Relaxed structures: Pm-3m KMgH3(110) on I-42d CuInS2(101)

3 cells of KMgH3(110) on 2 of CuInS2(101), with [1-10] along [010]; the film is strained by +3.9% and −2.2% in the plane and −0.5% along its normal. The learned potential PET-MAD placed the film on the substrate, for up to three pairs of terminations. DFT then relaxed up to 6 Å on each side of the interface, with the rest of the substrate held and the rest of the film rigid, and the same atoms of each slab alone.

The interface (20 Cu, 63 H, 20 In, 21 K, 21 Mg and 40 S atoms), relaxed in r2SCAN+rVV10:
185
Lattice="5.4971 0 0 0 12.3887 0 0 0 57.6" pbc="T T F"
S 1.353 5.666 6.923
S 4.101 11.86 6.923
S 4.359 3.288 8.124
S 1.611 9.483 8.124
In 3.139 1.217 8.208
In 0.39 7.411 8.208
In 2.766 5.019 8.789
In 0.017 11.214 8.789
S 1.266 0.827 9.706
S 4.014 7.021 9.706
Cu 5.394 2.672 10.064
Cu 2.646 8.867 10.064
S 1.237 4.461 10.708
S 3.985 10.655 10.708
Cu 2.767 0.115 11.31
Cu 0.018 6.309 11.31
S 4.109 1.922 11.82
S 1.361 8.117 11.82
In 2.748 3.852 12.568
In 0 10.046 12.568
S 4.282 5.705 13.183
S 1.534 11.899 13.183
In 0 1.364 13.799
In 2.748 7.559 13.799
S 1.374 3.289 14.558
S 4.123 9.483 14.558
Cu 0 5.071 15.031
Cu 2.748 11.266 15.031
S 3.963 0.73 15.647
S 1.215 6.925 15.647
Cu 2.748 2.584 16.262
Cu 0 8.778 16.262
S 4.123 4.367 16.735
S 1.374 10.561 16.735
In 0 0.097 17.494
In 2.748 6.291 17.494
S 1.534 1.95 18.11
S 4.282 8.144 18.11
In 0 3.803 18.726
In 2.748 9.998 18.726
S 1.374 5.728 19.484
S 4.123 11.922 19.484
Cu 2.748 1.316 19.957
Cu 0 7.51 19.957
S 3.963 3.17 20.573
S 1.215 9.364 20.573
Cu 2.748 5.023 21.189
Cu 0 11.217 21.189
S 1.374 0.611 21.661
S 4.123 6.806 21.661
In 0 2.536 22.42
In 2.748 8.73 22.42
S 1.534 4.389 23.036
S 4.282 10.584 23.036
In 2.748 0.048 23.652
In 0 6.243 23.652
S 4.123 1.972 24.411
S 1.374 8.167 24.411
Cu 2.748 3.755 24.883
Cu 0 9.95 24.883
S 3.963 5.609 25.499
S 1.215 11.803 25.499
Cu 5.487 1.253 26.108
Cu 2.808 7.492 26.074
S 1.333 3.059 26.557
S 4.148 9.268 26.611
In 0.008 5.017 27.342
In 2.721 11.136 27.384
S 4.261 0.628 27.948
S 1.548 6.866 27.876
In 2.734 2.527 28.52
In 5.491 8.643 28.625
S 3.976 4.566 29.244
Cu 0.369 0.184 29.445
S 1.404 10.561 29.456
Cu 2.506 6.385 29.881
Cu 4.963 2.955 30.381
S 1.395 1.928 30.479
S 4.115 7.873 30.46
Cu 2.957 9.764 31.008
H 1.488 6.412 31.106
H 3.907 11.08 31.363
H 4.26 2.679 31.768
K 5.435 4.989 32.49
Mg 2.665 6.87 32.537
H 2.474 9.278 32.523
Mg 2.71 2.801 32.733
K 5.473 9.19 32.728
K 5.396 0.75 32.813
H 2.745 4.831 32.818
Mg 2.763 11.342 32.914
H 2.696 0.808 33.032
H 4.072 7.088 33.9
H 1.202 2.865 33.98
H 1.314 7.037 33.966
H 1.272 11.162 34.106
H 4.078 11.105 34.224
H 3.951 2.826 34.271
H 5.43 4.98 35.433
Mg 5.442 7.004 35.423
Mg 5.413 2.902 35.474
K 2.683 4.941 35.463
K 2.69 9.044 35.469
H 5.451 9.069 35.488
H 5.449 0.802 35.551
K 2.687 0.861 35.602
Mg 5.449 11.147 35.562
H 4.053 7.017 36.833
H 1.332 2.908 36.857
H 4.099 2.901 36.945
H 1.321 7.015 36.852
H 1.337 11.127 36.903
H 4.081 11.133 36.933
H 2.695 0.823 38.29
K 5.444 0.823 38.29
Mg 2.695 2.888 38.29
H 2.695 4.952 38.29
K 5.444 4.952 38.29
Mg 2.695 7.017 38.29
H 2.695 9.082 38.29
K 5.444 9.082 38.29
Mg 2.695 11.147 38.29
H 1.321 2.888 39.689
H 4.07 2.888 39.689
H 1.321 7.017 39.689
H 4.07 7.017 39.689
H 1.321 11.147 39.689
H 4.07 11.147 39.689
K 2.695 0.823 41.087
H 5.444 0.823 41.087
Mg 5.444 2.888 41.087
K 2.695 4.952 41.087
H 5.444 4.952 41.087
Mg 5.444 7.017 41.087
K 2.695 9.082 41.087
H 5.444 9.082 41.087
Mg 5.444 11.147 41.087
H 1.321 2.888 42.485
H 4.07 2.888 42.485
H 1.321 7.017 42.485
H 4.07 7.017 42.485
H 1.321 11.147 42.485
H 4.07 11.147 42.485
H 2.695 0.823 43.884
K 5.444 0.823 43.884
Mg 2.695 2.888 43.884
H 2.695 4.952 43.884
K 5.444 4.952 43.884
Mg 2.695 7.017 43.884
H 2.695 9.082 43.884
K 5.444 9.082 43.884
Mg 2.695 11.147 43.884
H 1.321 2.888 45.282
H 4.07 2.888 45.282
H 1.321 7.017 45.282
H 4.07 7.017 45.282
H 1.321 11.147 45.282
H 4.07 11.147 45.282
K 2.67 0.817 46.65
K 2.67 4.946 46.65
K 2.67 9.076 46.65
H 5.444 0.823 46.684
Mg 5.429 2.884 46.693
H 5.444 4.952 46.684
Mg 5.429 7.013 46.693
H 5.444 9.082 46.684
Mg 5.429 11.143 46.693
H 3.984 2.885 47.915
H 3.984 7.015 47.915
H 3.984 11.144 47.915
H 1.19 2.887 48.213
H 1.19 7.017 48.213
H 1.19 11.146 48.213
H 2.545 0.82 49.349
Mg 2.771 2.88 49.332
H 2.545 4.949 49.349
Mg 2.771 7.009 49.332
H 2.545 9.079 49.349
Mg 2.771 11.139 49.332
K 5.315 0.818 49.709
K 5.315 4.948 49.709
K 5.315 9.077 49.709
H 3.941 2.879 50.714
H 3.941 7.009 50.714
H 3.941 11.138 50.714

The strained slab of Pm-3m KMgH3(110) alone (63 H, 21 K and 21 Mg atoms), relaxed in r2SCAN+rVV10:
105
Lattice="5.4971 0 0 0 12.3887 0 0 0 33.6" pbc="T T F"
H 4.034 2.884 7.179
H 1.285 7 7.191
H 4.041 11.125 7.183
K 5.386 0.814 8.217
K 5.423 4.937 8.194
K 5.421 9.07 8.214
H 2.597 0.817 8.537
Mg 2.844 2.884 8.55
Mg 2.845 11.128 8.549
H 2.683 4.952 8.557
Mg 2.495 7.005 8.555
H 2.682 9.066 8.556
H 1.237 2.908 9.661
H 4.13 7.011 9.655
H 1.24 11.118 9.663
H 4.02 2.86 9.984
H 1.359 7.018 10.006
H 4.018 11.168 9.99
K 2.704 0.816 11.235
H 5.483 0.821 11.2
Mg 5.454 2.883 11.201
K 2.69 4.947 11.238
H 5.436 4.95 11.204
Mg 5.433 7.01 11.205
K 2.689 9.078 11.24
H 5.434 9.082 11.205
Mg 5.454 11.139 11.202
H 1.352 2.892 12.575
H 4.041 7.015 12.571
H 1.353 11.139 12.575
H 4.11 2.88 12.653
H 1.286 7.016 12.662
H 4.11 11.15 12.653
H 2.705 0.821 13.997
K 5.454 0.821 13.997
Mg 2.705 2.885 13.997
H 2.705 4.95 13.997
K 5.454 4.95 13.997
Mg 2.705 7.015 13.997
H 2.705 9.08 13.997
K 5.454 9.08 13.997
Mg 2.705 11.145 13.997
H 1.331 2.885 15.396
H 4.08 2.885 15.396
H 1.331 7.015 15.396
H 4.08 7.015 15.396
H 1.331 11.145 15.396
H 4.08 11.145 15.396
K 2.705 0.821 16.794
H 5.454 0.821 16.794
Mg 5.454 2.885 16.794
K 2.705 4.95 16.794
H 5.454 4.95 16.794
Mg 5.454 7.015 16.794
K 2.705 9.08 16.794
H 5.454 9.08 16.794
Mg 5.454 11.145 16.794
H 1.331 2.885 18.192
H 4.08 2.885 18.192
H 1.331 7.015 18.192
H 4.08 7.015 18.192
H 1.331 11.145 18.192
H 4.08 11.145 18.192
H 2.705 0.821 19.591
K 5.454 0.821 19.591
Mg 2.705 2.885 19.591
H 2.705 4.95 19.591
K 5.454 4.95 19.591
Mg 2.705 7.015 19.591
H 2.705 9.08 19.591
K 5.454 9.08 19.591
Mg 2.705 11.145 19.591
H 1.331 2.885 20.989
H 4.08 2.885 20.989
H 1.331 7.015 20.989
H 4.08 7.015 20.989
H 1.331 11.145 20.989
H 4.08 11.145 20.989
K 2.68 0.815 22.357
H 5.454 0.821 22.391
Mg 5.439 2.882 22.4
K 2.68 4.944 22.357
H 5.454 4.95 22.391
Mg 5.439 7.011 22.4
K 2.68 9.074 22.357
H 5.454 9.08 22.391
Mg 5.439 11.141 22.4
H 3.994 2.883 23.622
H 3.994 7.013 23.622
H 3.994 11.142 23.622
H 1.2 2.885 23.92
H 1.2 7.015 23.92
H 1.2 11.144 23.92
Mg 2.781 2.877 25.04
Mg 2.781 7.007 25.04
Mg 2.781 11.137 25.04
H 2.555 0.818 25.055
H 2.555 4.947 25.055
H 2.555 9.077 25.055
K 5.325 0.816 25.416
K 5.325 4.946 25.416
K 5.325 9.075 25.416
H 3.951 2.877 26.421
H 3.951 7.007 26.421
H 3.951 11.136 26.421

The interface (20 Cu, 63 H, 20 In, 21 K, 21 Mg and 40 S atoms), relaxed in r2SCAN+rVV10:
185
Lattice="5.4971 0 0 0 12.3887 0 0 0 57.6" pbc="T T F"
S 1.465 2.058 6.874
S 4.213 8.253 6.874
Cu 5.491 0.662 7.51
Cu 2.743 6.857 7.51
Cu 0.31 3.42 8.162
Cu 3.058 9.614 8.162
S 1.242 5.568 8.341
S 3.99 11.762 8.341
In 2.645 1.441 8.921
In 5.393 7.635 8.921
S 4.224 3.237 9.705
S 1.476 9.432 9.705
In 2.75 5.154 10.29
In 0.001 11.348 10.29
S 1.394 0.859 11.029
S 4.143 7.053 11.029
Cu 0.013 2.629 11.512
Cu 2.761 8.823 11.512
S 1.215 4.486 12.123
S 3.963 10.68 12.123
Cu 2.748 0.145 12.739
Cu 0 6.339 12.739
S 4.123 1.927 13.212
S 1.374 8.122 13.212
In 2.748 3.852 13.971
In 0 10.046 13.971
S 4.282 5.705 14.586
S 1.534 11.899 14.586
In 0 1.364 15.202
In 2.748 7.559 15.202
S 1.374 3.289 15.961
S 4.123 9.483 15.961
Cu 0 5.071 16.434
Cu 2.748 11.266 16.434
S 3.963 0.73 17.05
S 1.215 6.925 17.05
Cu 2.748 2.584 17.666
Cu 0 8.778 17.666
S 4.123 4.367 18.138
S 1.374 10.561 18.138
In 0 0.097 18.897
In 2.748 6.291 18.897
S 1.534 1.95 19.513
S 4.282 8.144 19.513
In 0 3.803 20.129
In 2.748 9.998 20.129
S 1.374 5.728 20.887
S 4.123 11.922 20.887
Cu 2.748 1.316 21.36
Cu 0 7.51 21.36
S 3.963 3.17 21.976
S 1.215 9.364 21.976
Cu 2.748 5.023 22.592
Cu 0 11.217 22.592
S 1.374 0.611 23.065
S 4.123 6.806 23.065
In 0 2.536 23.823
In 2.748 8.73 23.823
S 1.534 4.389 24.439
S 4.282 10.584 24.439
In 2.748 0.048 25.055
In 0 6.243 25.055
S 4.13 1.954 25.832
S 1.392 8.147 25.805
Cu 0.101 9.977 26.213
Cu 2.764 3.752 26.28
S 3.971 5.603 26.909
S 1.232 11.825 26.943
Cu 5.423 1.231 27.604
Cu 2.705 7.418 27.566
S 4.087 9.269 27.797
S 1.342 3.022 27.946
In 0.043 4.98 28.747
In 2.868 11.223 28.706
S 1.488 6.837 29.415
S 4.331 0.634 29.547
In 5.444 8.711 29.721
In 2.656 2.463 29.937
S 4.042 4.377 30.602
S 1.653 10.248 30.632
H 4.396 8.703 31.221
H 1.729 1.603 31.268
H 1.282 4.778 31.717
K 0.08 6.849 32.588
Mg 2.817 9.098 32.586
Mg 2.721 5.005 32.739
H 2.785 7.142 32.736
K 5.469 11.48 32.681
K 0.07 3.032 32.842
H 2.877 11.635 32.816
Mg 2.74 1.094 32.989
H 2.882 2.979 33.06
H 1.386 9.275 33.939
H 4.16 9.309 33.968
H 4.2 5.11 34.076
H 1.322 1.033 34.186
H 4.206 1.039 34.194
H 1.484 5.112 34.313
Mg 0.031 9.248 35.428
Mg 0.038 5.134 35.543
H 0.019 7.215 35.473
K 2.778 7.187 35.485
H 0.031 11.319 35.496
K 2.778 11.294 35.495
Mg 0.017 1.011 35.591
H 0.022 3.061 35.608
K 2.782 3.11 35.624
H 1.403 0.99 36.944
H 4.132 5.151 36.915
H 1.409 9.259 36.866
H 4.143 9.264 36.871
H 4.144 0.987 36.953
H 1.367 5.149 36.99
Mg 2.771 1.004 38.321
K 0.023 3.069 38.321
H 2.771 3.069 38.321
Mg 2.771 5.134 38.321
K 0.023 7.199 38.321
H 2.771 7.199 38.321
Mg 2.771 9.264 38.321
K 0.023 11.328 38.321
H 2.771 11.328 38.321
H 1.397 1.004 39.72
H 4.146 1.004 39.72
H 1.397 5.134 39.72
H 4.146 5.134 39.72
H 1.397 9.264 39.72
H 4.146 9.264 39.72
Mg 0.023 1.004 41.118
H 0.023 3.069 41.118
K 2.771 3.069 41.118
Mg 0.023 5.134 41.118
H 0.023 7.199 41.118
K 2.771 7.199 41.118
Mg 0.023 9.264 41.118
H 0.023 11.328 41.118
K 2.771 11.328 41.118
H 1.397 1.004 42.516
H 4.146 1.004 42.516
H 1.397 5.134 42.516
H 4.146 5.134 42.516
H 1.397 9.264 42.516
H 4.146 9.264 42.516
Mg 2.771 1.004 43.914
K 0.023 3.069 43.914
H 2.771 3.069 43.914
Mg 2.771 5.134 43.914
K 0.023 7.199 43.914
H 2.771 7.199 43.914
Mg 2.771 9.264 43.914
K 0.023 11.328 43.914
H 2.771 11.328 43.914
H 1.397 1.004 45.313
H 4.146 1.004 45.313
H 1.397 5.134 45.313
H 4.146 5.134 45.313
H 1.397 9.264 45.313
H 4.146 9.264 45.313
Mg 0.038 1.001 46.724
H 0.023 3.069 46.715
K 2.796 3.063 46.681
Mg 0.038 5.13 46.724
H 0.023 7.199 46.715
K 2.796 7.193 46.681
Mg 0.038 9.26 46.724
H 0.023 11.328 46.715
K 2.796 11.322 46.681
H 1.483 1.002 47.946
H 1.483 5.132 47.946
H 1.483 9.261 47.946
H 4.277 1.004 48.244
H 4.277 5.134 48.244
H 4.277 9.263 48.244
Mg 2.696 0.997 49.363
H 2.921 3.066 49.38
Mg 2.696 5.126 49.363
H 2.921 7.196 49.38
Mg 2.696 9.256 49.363
H 2.921 11.325 49.38
K 0.152 3.065 49.74
K 0.152 7.194 49.74
K 0.152 11.324 49.74
H 1.526 0.996 50.745
H 1.526 5.126 50.745
H 1.526 9.255 50.745
